Relaxed structures: P63/mmc Hf(0001) on Fd-3m C(111)

4 cells of Hf(0001) on 7 of C(111), with [1-210] along [2-31]; the film is strained by +4.6% and +4.6% in the plane and −1.8% along its normal. The learned potential PET-MAD placed the film on the substrate, for up to three pairs of terminations. DFT then relaxed up to 6 Å on each side of the interface, with the rest of the substrate held and the rest of the film rigid, and the same atoms of each slab alone.

The strained slab of P63/mmc Hf(0001) alone (Hf20), relaxed in r2SCAN+rVV10:
20
Lattice="-1.2582 6.5379 0 -5.0329 -4.3586 0 0 0 23.04" pbc="T T F"
Hf -4.397 -3.259 6.725
Hf -1.881 -1.081 6.725
Hf -5.026 0.01 6.725
Hf -2.511 2.189 6.725
Hf -3.766 -1.438 9.031
Hf -1.25 0.741 9.03
Hf -4.396 1.831 9.031
Hf -1.879 4.01 9.031
Hf -4.396 -3.259 11.517
Hf -1.879 -1.08 11.517
Hf -5.025 0.01 11.517
Hf -2.509 2.189 11.517
Hf -3.766 -1.447 14.043
Hf -1.249 0.733 14.043
Hf -4.395 1.822 14.043
Hf -1.878 4.002 14.043
Hf -4.393 -3.264 16.397
Hf -1.876 -1.085 16.397
Hf -5.022 0.005 16.397
Hf -2.506 2.184 16.397
